Relaxed structures: F-43m BN(110) on R-3m CdCN2(01-12)

2 cells of BN(110) on 1 of CdCN2(01-12), with [001] along [2-1-10]; the film is strained by +3.3% and −2.1% in the plane and +0.5% along its normal. The learned potential PET-MAD placed the film on the substrate, for up to three pairs of terminations. DFT then relaxed up to 6 Å on each side of the interface, with the rest of the substrate held and the rest of the film rigid, and the same atoms of each slab alone.

The interface (22 B, 7 C, 7 Cd and 36 N atoms), relaxed in r2SCAN+rVV10:
72
Lattice="3.5329 0 0 0 5.2726 0 0 0 46.08" pbc="T T F"
N 1.77 1.879 6.957
C 1.769 0.704 7.269
Cd 0.003 3.27 7.356
N 1.769 4.783 7.606
N 3.532 3.132 9.708
Cd 1.765 4.621 10.045
C 0 1.978 10.116
N 0.001 0.822 10.523
N 1.766 4.309 12.406
Cd 0 0.538 12.882
C 1.766 3.175 12.882
N 1.766 2.04 13.357
N 0 0.22 15.227
Cd 1.766 1.722 15.703
C 0 4.358 15.703
N 0 3.224 16.179
N 1.766 1.403 18.049
C 1.766 0.269 18.524
Cd 0 2.905 18.524
N 1.766 4.407 19
N 3.522 2.591 20.857
Cd 1.751 4.114 21.318
C 3.525 1.474 21.366
N 3.532 0.351 21.87
N 1.8 3.69 23.592
C 1.831 2.621 24.167
Cd 3.427 5.211 24.189
N 1.845 1.552 24.782
N 0.45 0.189 26.329
B 1.223 1.566 26.289
N 0.432 2.89 26.343
B 1.097 4.154 26.588
B 3.041 0.23 27.57
N 2.186 1.537 27.552
B 3.053 2.847 27.564
N 2.181 4.176 27.601
N 0.404 0.222 28.875
B 1.29 1.54 28.863
N 0.404 2.854 28.884
B 1.278 4.173 28.902
B 3.055 0.219 30.153
N 2.174 1.537 30.154
B 3.055 2.855 30.153
N 2.174 4.173 30.154
N 0.408 0.219 31.437
B 1.289 1.537 31.437
N 0.408 2.855 31.437
B 1.289 4.173 31.437
B 3.055 0.219 32.72
N 2.174 1.537 32.72
B 3.055 2.855 32.72
N 2.174 4.173 32.72
N 0.408 0.219 34.004
B 1.289 1.537 34.003
N 0.408 2.855 34.004
B 1.289 4.173 34.003
B 3.055 0.219 35.287
N 2.174 1.537 35.287
B 3.055 2.855 35.287
N 2.174 4.173 35.287
B 1.286 1.538 36.545
B 1.286 4.174 36.545
N 0.406 0.219 36.563
N 0.406 2.856 36.563
B 3.053 0.22 37.889
N 2.192 1.538 37.871
B 3.053 2.856 37.889
N 2.192 4.174 37.871
B 1.097 1.538 38.909
B 1.097 4.175 38.909
N 0.465 0.22 39.127
N 0.465 2.857 39.127

The slab of R-3m CdCN2(01-12) alone (7 C, 7 Cd and 14 N atoms), relaxed in r2SCAN+rVV10:
28
Lattice="3.5329 0 0 0 5.2726 0 0 0 30.72" pbc="T T F"
N 1.77 1.879 6.609
C 1.769 0.704 6.921
Cd 0.003 3.27 7.008
N 1.769 4.783 7.258
N 3.532 3.132 9.36
Cd 1.765 4.621 9.697
C 0 1.978 9.768
N 0.001 0.822 10.175
N 1.766 4.309 12.058
Cd 0 0.538 12.534
C 1.766 3.175 12.534
N 1.766 2.04 13.009
N 0 0.22 14.879
Cd 1.766 1.722 15.355
C 0 4.358 15.355
N 0 3.224 15.831
N 1.766 1.403 17.7
C 1.766 0.269 18.176
Cd 0 2.905 18.176
N 1.766 4.407 18.652
N 0 2.622 20.534
C 0 1.468 20.951
Cd 1.766 4.099 21.005
N 0 0.317 21.372
N 1.767 3.914 23.432
Cd 0 0.16 23.7
C 1.767 2.725 23.788
N 1.767 1.555 24.125

The strained slab of F-43m BN(110) alone (22 B and 22 N atoms), relaxed in r2SCAN+rVV10:
44
Lattice="3.5329 0 0 0 5.2726 0 0 0 25.92" pbc="T T F"
N 0.45 0.223 6.551
N 0.45 2.86 6.551
B 1.09 1.542 6.762
B 1.09 4.178 6.762
B 3.037 0.223 7.784
N 2.176 1.541 7.808
B 3.037 2.859 7.784
N 2.176 4.178 7.809
N 0.392 0.223 9.118
B 1.273 1.541 9.129
N 0.392 2.859 9.118
B 1.273 4.178 9.129
B 3.046 0.223 10.393
N 2.164 1.541 10.393
B 3.046 2.859 10.393
N 2.164 4.177 10.393
N 0.398 0.223 11.677
B 1.279 1.541 11.676
N 0.398 2.859 11.677
B 1.279 4.178 11.676
B 3.046 0.223 12.96
N 2.164 1.541 12.96
B 3.046 2.859 12.96
N 2.164 4.177 12.96
N 0.398 0.223 14.243
B 1.279 1.541 14.243
N 0.398 2.859 14.243
B 1.279 4.178 14.243
B 3.046 0.223 15.526
N 2.164 1.541 15.527
B 3.046 2.859 15.526
N 2.164 4.177 15.527
N 0.396 0.224 16.802
B 1.276 1.542 16.784
N 0.396 2.86 16.802
B 1.276 4.178 16.784
B 3.043 0.224 18.128
N 2.182 1.542 18.111
B 3.043 2.86 18.128
N 2.182 4.178 18.111
B 1.087 1.542 19.149
B 1.087 4.179 19.149
N 0.455 0.224 19.366
N 0.455 2.861 19.366
